Relaxed structures: Pm-3m KMnF3(100) on Fd-3m Si(100)

2 cells of KMnF3(100) on 5 of Si(100), with [010] along [01-3]; the film is strained by +3.4% and +3.4% in the plane and −2.1% along its normal. The learned potential PET-MAD placed the film on the substrate, for up to three pairs of terminations. DFT then relaxed up to 6 Å on each side of the interface, with the rest of the substrate held and the rest of the film rigid, and the same atoms of each slab alone.

The interface (60 F, 10 H, 20 K, 20 Mn and 85 Si atoms), relaxed in r2SCAN+rVV10:
195
Lattice="3.8403 7.6806 0 -7.6806 3.8403 0 0 0 56" pbc="T T F"
H -1.918 1.659 6.603
H -5.758 5.5 6.603
H -1.918 5.5 6.603
H 1.923 5.5 6.603
H -1.918 9.34 6.603
H -5.766 3.691 7.753
H -1.926 3.691 7.753
H -5.766 7.531 7.753
H -1.926 7.531 7.753
H 1.915 7.531 7.753
Si -1.92 2.223 7.977
Si -5.761 6.063 7.977
Si -1.92 6.063 7.977
Si 1.92 6.063 7.977
Si -1.92 9.904 7.977
Si -0.001 1.895 9.268
Si -3.842 5.736 9.268
Si -0.001 5.736 9.268
Si -3.842 9.576 9.268
Si -0.001 9.576 9.268
Si -3.84 3.818 10.624
Si 0 3.818 10.624
Si -3.84 7.658 10.624
Si 0 7.658 10.624
Si -3.84 11.498 10.624
Si -5.761 3.842 11.981
Si -1.921 3.842 11.981
Si 1.92 3.842 11.981
Si -1.921 7.683 11.981
Si 1.92 7.683 11.981
Si -1.92 1.92 13.335
Si -5.76 5.76 13.335
Si -1.92 5.76 13.335
Si 1.92 5.76 13.335
Si -1.92 9.601 13.335
Si -3.84 1.92 14.693
Si 0 1.92 14.693
Si -3.84 5.76 14.693
Si 0 5.76 14.693
Si -3.84 9.601 14.693
Si 0 0 16.051
Si -3.84 3.84 16.051
Si 0 3.84 16.051
Si -3.84 7.681 16.051
Si 0 7.681 16.051
Si -5.76 3.84 17.408
Si -1.92 3.84 17.408
Si 1.92 3.84 17.408
Si -1.92 7.681 17.408
Si 1.92 7.681 17.408
Si -1.92 1.92 18.766
Si -5.76 5.76 18.766
Si -1.92 5.76 18.766
Si 1.92 5.76 18.766
Si -1.92 9.601 18.766
Si -3.84 1.92 20.124
Si 0 1.92 20.124
Si -3.84 5.76 20.124
Si 0 5.76 20.124
Si -3.84 9.601 20.124
Si 0 0 21.482
Si -3.84 3.84 21.482
Si 0 3.84 21.482
Si -3.84 7.681 21.482
Si 0 7.681 21.482
Si -5.76 3.84 22.839
Si -1.92 3.84 22.839
Si 1.92 3.84 22.839
Si -1.92 7.681 22.839
Si 1.92 7.681 22.839
Si -1.92 1.92 24.197
Si -5.76 5.76 24.197
Si -1.92 5.76 24.197
Si 1.92 5.76 24.197
Si -1.92 9.601 24.197
Si 0.002 1.842 25.537
Si -3.837 1.965 25.533
Si -0.012 5.695 25.535
Si -3.837 5.836 25.548
Si -3.838 9.581 25.636
Si -0.029 7.67 26.78
Si -0.034 3.728 26.875
Si -3.768 3.931 26.861
Si -7.664 3.835 27.01
Si -3.859 7.663 27.063
Si 1.81 7.706 28.213
Si 1.791 3.725 28.349
Si -1.903 3.822 28.286
Si -5.629 3.931 28.276
Si -1.825 7.633 28.314
Si -1.094 9.633 29.323
Si 1.175 5.756 29.362
Si -2.569 1.906 29.514
Si -1.223 5.708 29.54
Si -5.613 5.712 29.867
F -6.993 5.1 30.737
F 1.896 5.814 30.876
F -1.694 9.84 30.951
Mn -4.424 6.932 31.804
Mn -3.411 10.748 31.786
Mn 1.132 8.973 31.925
Mn -1.246 5.315 31.982
F -0.081 7.255 32.279
F -3.788 8.798 32.284
F -1.956 3.356 32.387
F 2.805 7.983 32.59
F -2.9 6.132 32.827
F -6.392 3.236 33.68
F -5.309 6.961 33.682
F -0.54 5.012 33.88
K 1.795 6.011 33.942
F 0.628 9.236 33.903
K -0.112 2.335 34.003
K -1.816 8.161 34.017
K -3.882 4.09 34.082
F -3.898 8.968 35.734
F -2.924 6.108 35.833
Mn -4.858 7.04 35.786
F 2.853 7.997 35.791
Mn -2.916 10.894 35.796
F -1.955 3.225 35.92
F -5.797 5.118 35.886
Mn -0.983 5.144 35.857
F -0.027 7.059 35.906
Mn 0.929 8.976 35.872
F 0.948 4.149 36.018
F -1.035 9.942 36.001
K -0.038 2.247 37.88
K -3.878 4.167 37.88
F -0.998 5.127 37.88
K 1.882 6.087 37.88
F -4.838 7.047 37.88
K -1.958 8.007 37.88
F 0.922 8.967 37.88
F -2.918 10.887 37.88
F -1.958 3.207 39.913
F 0.922 4.167 39.913
F -5.798 5.127 39.913
Mn -0.998 5.127 39.913
F -2.918 6.087 39.913
Mn -4.838 7.047 39.913
F -0.038 7.047 39.913
F 2.842 8.007 39.913
F -3.878 8.967 39.913
Mn 0.922 8.967 39.913
F -0.998 9.927 39.913
Mn -2.918 10.887 39.913
K -0.038 2.247 41.945
K -3.878 4.167 41.945
F -0.998 5.127 41.945
K 1.882 6.087 41.945
F -4.838 7.047 41.945
K -1.958 8.007 41.945
F 0.922 8.967 41.945
F -2.918 10.887 41.945
F -1.958 3.207 43.977
F 0.922 4.167 43.977
F -5.798 5.127 43.977
Mn -0.998 5.127 43.977
F -2.918 6.087 43.977
Mn -4.838 7.047 43.977
F -0.038 7.047 43.977
F 2.842 8.007 43.977
F -3.878 8.967 43.977
Mn 0.922 8.967 43.977
F -0.998 9.927 43.977
Mn -2.918 10.887 43.977
K -0.041 2.249 45.841
K -3.882 4.167 45.843
K 1.878 6.087 45.843
K -1.961 8.009 45.841
F -0.996 5.126 45.915
F -4.841 7.048 45.915
F 0.92 8.968 45.915
F -2.916 10.886 45.915
F -1.959 3.209 47.8
F 0.919 4.168 47.803
F -5.8 5.129 47.8
F -2.921 6.088 47.798
F -0.039 7.05 47.8
F 2.839 8.008 47.798
F -3.879 8.969 47.8
F -1.001 9.928 47.803
Mn -1.001 5.126 47.87
Mn -4.841 7.046 47.87
Mn 0.919 8.966 47.87
Mn -2.921 10.886 47.87
K -0.039 2.247 49.505
K -3.876 4.172 49.506
K 1.884 6.092 49.506
K -1.96 8.007 49.505
F -1.009 5.132 49.777
F -4.839 7.049 49.777
F 0.921 8.969 49.777
F -2.929 10.892 49.777

The strained slab of Pm-3m KMnF3(100) alone (60 F, 20 K and 20 Mn atoms), relaxed in r2SCAN+rVV10:
100
Lattice="3.8403 7.6806 0 -7.6806 3.8403 0 0 0 32" pbc="T T F"
F -1.972 2.982 6.943
F 0.914 3.954 6.943
F -5.797 4.907 6.942
Mn -1.021 4.9 6.944
Mn -4.849 6.841 6.944
F 2.837 7.775 6.943
Mn 0.92 8.728 6.944
Mn -2.908 10.67 6.944
F -2.928 5.872 6.965
F -0.054 6.822 6.965
F -3.875 8.747 6.965
F -1.001 9.697 6.965
K -0.044 2.025 8.941
K -3.886 3.945 8.87
F -1.007 4.886 8.95
K 1.875 5.865 8.872
F -4.864 6.827 8.95
K -1.964 7.785 8.864
F 0.933 8.741 8.95
F -2.921 10.685 8.95
F -1.957 2.979 10.992
F 0.91 3.938 10.993
F -5.813 4.911 10.993
Mn -1.007 4.905 10.992
F -2.928 5.861 10.98
Mn -4.845 6.827 10.992
F -0.041 6.822 10.98
F 2.84 7.792 10.993
F -3.889 8.749 10.979
Mn 0.915 8.744 10.992
F -1.002 9.71 10.981
Mn -2.924 10.665 10.992
K -0.046 2.025 13.028
K -3.886 3.945 13.028
F -1.006 4.905 13.028
K 1.874 5.865 13.028
F -4.846 6.825 13.028
K -1.966 7.785 13.028
F 0.914 8.745 13.028
F -2.926 10.666 13.028
F -1.966 2.985 15.061
F 0.914 3.945 15.061
F -5.806 4.905 15.061
Mn -1.006 4.905 15.061
F -2.926 5.865 15.061
Mn -4.846 6.825 15.061
F -0.046 6.825 15.061
F 2.835 7.785 15.061
F -3.886 8.745 15.061
Mn 0.914 8.745 15.061
F -1.006 9.706 15.061
Mn -2.926 10.666 15.061
K -0.046 2.025 17.093
K -3.886 3.945 17.093
F -1.006 4.905 17.093
K 1.874 5.865 17.093
F -4.846 6.825 17.093
K -1.966 7.785 17.093
F 0.914 8.745 17.093
F -2.926 10.666 17.093
F -1.966 2.985 19.125
F 0.914 3.945 19.125
F -5.806 4.905 19.125
Mn -1.006 4.905 19.125
F -2.926 5.865 19.125
Mn -4.846 6.825 19.125
F -0.046 6.825 19.125
F 2.835 7.785 19.125
F -3.886 8.745 19.125
Mn 0.914 8.745 19.125
F -1.006 9.706 19.125
Mn -2.926 10.666 19.125
K -0.049 2.027 20.989
K -3.89 3.946 20.992
K 1.87 5.866 20.992
K -1.969 7.787 20.989
F -1.004 4.904 21.063
F -4.849 6.826 21.063
F 0.912 8.746 21.063
F -2.924 10.665 21.063
F -1.966 2.987 22.948
F -5.807 4.908 22.948
F -2.929 5.867 22.946
F -0.047 6.828 22.948
F 2.831 7.787 22.946
F -3.887 8.748 22.948
F 0.911 3.946 22.951
Mn -1.009 4.904 23.018
Mn -4.849 6.824 23.018
Mn 0.911 8.744 23.018
F -1.009 9.707 22.951
Mn -2.929 10.665 23.018
K -0.047 2.025 24.653
K -3.884 3.95 24.654
K 1.877 5.87 24.654
K -1.967 7.786 24.653
F -1.017 4.91 24.925
F -4.847 6.827 24.925
F 0.914 8.748 24.925
F -2.937 10.67 24.925

The interface (60 F, 10 H, 20 K, 20 Mn and 85 Si atoms), relaxed in r2SCAN+rVV10:
195
Lattice="3.8403 7.6806 0 -7.6806 3.8403 0 0 0 57.6" pbc="T T F"
H -1.918 1.659 7.034
H -5.758 5.5 7.034
H -1.918 5.5 7.034
H 1.923 5.5 7.034
H -1.918 9.34 7.034
H -5.766 3.691 8.184
H -1.926 3.691 8.184
H -5.766 7.531 8.184
H -1.926 7.531 8.184
H 1.915 7.531 8.184
Si -1.92 2.223 8.407
Si -5.761 6.063 8.407
Si -1.92 6.063 8.407
Si 1.92 6.063 8.407
Si -1.92 9.904 8.407
Si -0.001 1.895 9.698
Si -3.842 5.736 9.698
Si -0.001 5.736 9.698
Si -3.842 9.576 9.698
Si -0.001 9.576 9.698
Si -3.84 3.818 11.055
Si 0 3.818 11.055
Si -3.84 7.658 11.055
Si 0 7.658 11.055
Si -3.84 11.498 11.055
Si -5.761 3.842 12.411
Si -1.921 3.842 12.411
Si 1.92 3.842 12.411
Si -1.921 7.683 12.411
Si 1.92 7.683 12.411
Si -1.92 1.92 13.766
Si -5.76 5.76 13.766
Si -1.92 5.76 13.766
Si 1.92 5.76 13.766
Si -1.92 9.601 13.766
Si -3.84 1.92 15.123
Si 0 1.92 15.123
Si -3.84 5.76 15.123
Si 0 5.76 15.123
Si -3.84 9.601 15.123
Si 0 0 16.481
Si -3.84 3.84 16.481
Si 0 3.84 16.481
Si -3.84 7.681 16.481
Si 0 7.681 16.481
Si -5.76 3.84 17.839
Si -1.92 3.84 17.839
Si 1.92 3.84 17.839
Si -1.92 7.681 17.839
Si 1.92 7.681 17.839
Si -1.92 1.92 19.197
Si -5.76 5.76 19.197
Si -1.92 5.76 19.197
Si 1.92 5.76 19.197
Si -1.92 9.601 19.197
Si -3.84 1.92 20.554
Si 0 1.92 20.554
Si -3.84 5.76 20.554
Si 0 5.76 20.554
Si -3.84 9.601 20.554
Si 0 0 21.912
Si -3.84 3.84 21.912
Si 0 3.84 21.912
Si -3.84 7.681 21.912
Si 0 7.681 21.912
Si -5.76 3.84 23.27
Si -1.92 3.84 23.27
Si 1.92 3.84 23.27
Si -1.92 7.681 23.27
Si 1.92 7.681 23.27
Si -1.92 1.92 24.628
Si -5.76 5.76 24.628
Si -1.92 5.76 24.628
Si 1.92 5.76 24.628
Si -1.92 9.601 24.628
Si -0.001 1.93 26.048
Si 0.009 5.689 25.972
Si -3.836 5.837 25.961
Si -0.006 9.523 25.972
Si -3.847 9.671 25.975
Si -3.826 3.847 27.185
Si -0.005 7.567 27.348
Si -3.828 7.789 27.343
Si -0.017 0.014 27.431
Si 0.008 3.842 27.449
Si -5.675 3.762 28.665
Si -2.01 3.955 28.692
Si -1.925 7.648 28.714
Si 1.959 4.005 28.811
Si 1.896 7.496 28.806
Si -2.829 1.885 29.366
Si -4.788 5.787 29.381
Si -1.208 9.549 29.891
Si -2.573 5.802 30.05
Si 2.422 5.772 30.41
F 1.084 5.745 31.475
F 0.314 1.98 32.64
F -3.753 3.727 32.729
K -0.946 4.577 32.745
F -1.679 7.951 32.73
K -4.626 6.539 32.84
K 0.886 8.695 32.795
K -2.547 10.589 32.752
F 2.972 7.597 34.506
Mn 0.146 1.88 34.609
F 1.133 3.891 34.634
F 0.195 6.655 34.623
F -3.798 8.637 34.613
F -1.764 2.819 34.731
Mn -3.694 3.804 34.701
Mn 2.049 5.744 34.684
F -2.722 5.753 34.689
Mn -1.786 7.668 34.653
F -5.619 4.783 34.805
F -0.805 9.586 34.928
F 0.118 1.879 36.675
F -3.619 3.902 36.725
K -0.855 4.781 36.705
F 2.092 5.802 36.705
K -4.631 6.674 36.724
F -1.827 7.61 36.694
K 1.119 8.659 36.731
K -2.719 10.56 36.727
Mn 0.151 1.916 38.736
F -1.769 2.877 38.736
Mn -3.689 3.837 38.736
F 1.111 3.837 38.736
F -5.609 4.797 38.736
F -2.729 5.757 38.736
Mn 2.071 5.757 38.736
F 0.151 6.717 38.736
Mn -1.769 7.677 38.736
F 3.031 7.677 38.736
F -3.689 8.637 38.736
F -0.809 9.597 38.736
F 0.151 1.916 40.768
F -3.689 3.837 40.768
K -0.809 4.797 40.768
F 2.071 5.757 40.768
K -4.649 6.717 40.768
F -1.769 7.677 40.768
K 1.111 8.637 40.768
K -2.729 10.557 40.768
Mn 0.151 1.916 42.8
F -1.769 2.877 42.8
Mn -3.689 3.837 42.8
F 1.111 3.837 42.8
F -5.609 4.797 42.8
F -2.729 5.757 42.8
Mn 2.071 5.757 42.8
F 0.151 6.717 42.8
Mn -1.769 7.677 42.8
F 3.031 7.677 42.8
F -3.689 8.637 42.8
F -0.809 9.597 42.8
F 0.151 1.916 44.832
F -3.689 3.837 44.832
K -0.809 4.797 44.832
F 2.071 5.757 44.832
K -4.649 6.717 44.832
F -1.769 7.677 44.832
K 1.111 8.637 44.832
K -2.729 10.557 44.832
F 1.11 3.835 46.734
F -5.611 4.796 46.733
F 0.15 6.716 46.733
F -0.81 9.596 46.734
Mn 0.186 1.901 46.762
F -1.788 2.868 46.802
Mn -3.71 3.806 46.762
Mn 2.051 5.726 46.762
F -2.712 5.76 46.8
Mn -1.734 7.661 46.762
F 3.048 7.68 46.8
F -3.708 8.628 46.802
F 0.229 1.998 48.691
F -3.815 3.849 48.693
F 1.945 5.769 48.693
F -1.691 7.759 48.691
K -0.895 4.697 48.765
K -4.516 6.712 48.764
K 1.245 8.632 48.764
K -2.815 10.458 48.765
Mn 0.388 1.835 50.65
Mn -1.532 7.596 50.65
F -2.098 2.987 50.69
Mn -3.825 3.641 50.652
Mn 1.936 5.561 50.652
F -2.529 6.041 50.689
F 3.232 7.961 50.689
F -4.018 8.748 50.69
F 1.033 3.616 50.763
F -5.413 4.672 50.775
F 0.347 6.592 50.775
F -0.888 9.377 50.763

The strained slab of Pm-3m KMnF3(100) alone (60 F, 20 K and 20 Mn atoms), relaxed in r2SCAN+rVV10:
100
Lattice="3.8403 7.6806 0 -7.6806 3.8403 0 0 0 32" pbc="T T F"
F 0.169 1.948 6.836
F -3.688 3.869 6.836
F 2.071 5.793 6.836
F -1.754 7.705 6.836
K -0.802 4.815 7.157
K -4.647 6.727 7.157
K 1.114 8.648 7.157
K -2.722 10.575 7.157
Mn 0.159 1.941 8.838
Mn -3.682 3.86 8.838
Mn 2.079 5.781 8.838
Mn -1.761 7.701 8.838
F -1.762 2.893 8.925
F 1.118 3.857 8.931
F -5.604 4.815 8.934
F -2.723 5.774 8.929
F 0.156 6.736 8.935
F 3.038 7.695 8.928
F -3.683 8.654 8.924
F -0.803 9.617 8.931
F 0.155 1.939 10.871
F -3.676 3.857 10.871
K -0.801 4.818 10.941
F 2.085 5.779 10.871
K -4.638 6.741 10.941
F -1.766 7.699 10.871
K 1.123 8.661 10.941
K -2.721 10.579 10.94
Mn 0.162 1.938 12.881
F -1.758 2.898 12.881
Mn -3.678 3.859 12.881
F 1.122 3.859 12.881
F -5.598 4.819 12.881
F -2.718 5.779 12.881
Mn 2.082 5.779 12.881
F 0.162 6.739 12.881
Mn -1.758 7.699 12.881
F 3.042 7.699 12.881
F -3.678 8.659 12.881
F -0.798 9.619 12.881
F 0.162 1.938 14.913
F -3.678 3.859 14.913
K -0.798 4.819 14.913
F 2.082 5.779 14.913
K -4.638 6.739 14.913
F -1.758 7.699 14.913
K 1.122 8.659 14.913
K -2.718 10.579 14.913
Mn 0.162 1.938 16.945
F -1.758 2.898 16.945
Mn -3.678 3.859 16.945
F 1.122 3.859 16.945
F -5.598 4.819 16.945
F -2.718 5.779 16.945
Mn 2.082 5.779 16.945
F 0.162 6.739 16.945
Mn -1.758 7.699 16.945
F 3.042 7.699 16.945
F -3.678 8.659 16.945
F -0.798 9.619 16.945
F 0.162 1.938 18.977
F -3.678 3.859 18.977
K -0.798 4.819 18.977
F 2.082 5.779 18.977
K -4.638 6.739 18.977
F -1.758 7.699 18.977
K 1.122 8.659 18.977
K -2.718 10.579 18.977
Mn 0.197 1.923 20.907
F -1.777 2.89 20.947
Mn -3.699 3.828 20.907
F 1.121 3.857 20.879
F -5.599 4.818 20.878
Mn 2.062 5.748 20.907
F -2.701 5.782 20.945
F 0.161 6.738 20.878
Mn -1.723 7.683 20.907
F 3.059 7.702 20.945
F -3.697 8.65 20.947
F -0.799 9.618 20.879
F 0.24 2.02 22.836
F -3.804 3.871 22.838
F 1.957 5.791 22.838
F -1.68 7.781 22.836
K -0.884 4.719 22.91
K -4.505 6.734 22.909
K 1.256 8.654 22.909
K -2.804 10.48 22.91
F -0.598 0.303 24.834
Mn 0.4 1.857 24.795
F -2.087 3.009 24.835
Mn -3.814 3.663 24.797
Mn 1.947 5.583 24.797
F -2.518 6.063 24.834
Mn -1.521 7.618 24.795
F -4.007 8.77 24.835
F 1.044 3.639 24.908
F -5.402 4.694 24.92
F 0.358 6.614 24.92
F -0.876 9.399 24.908
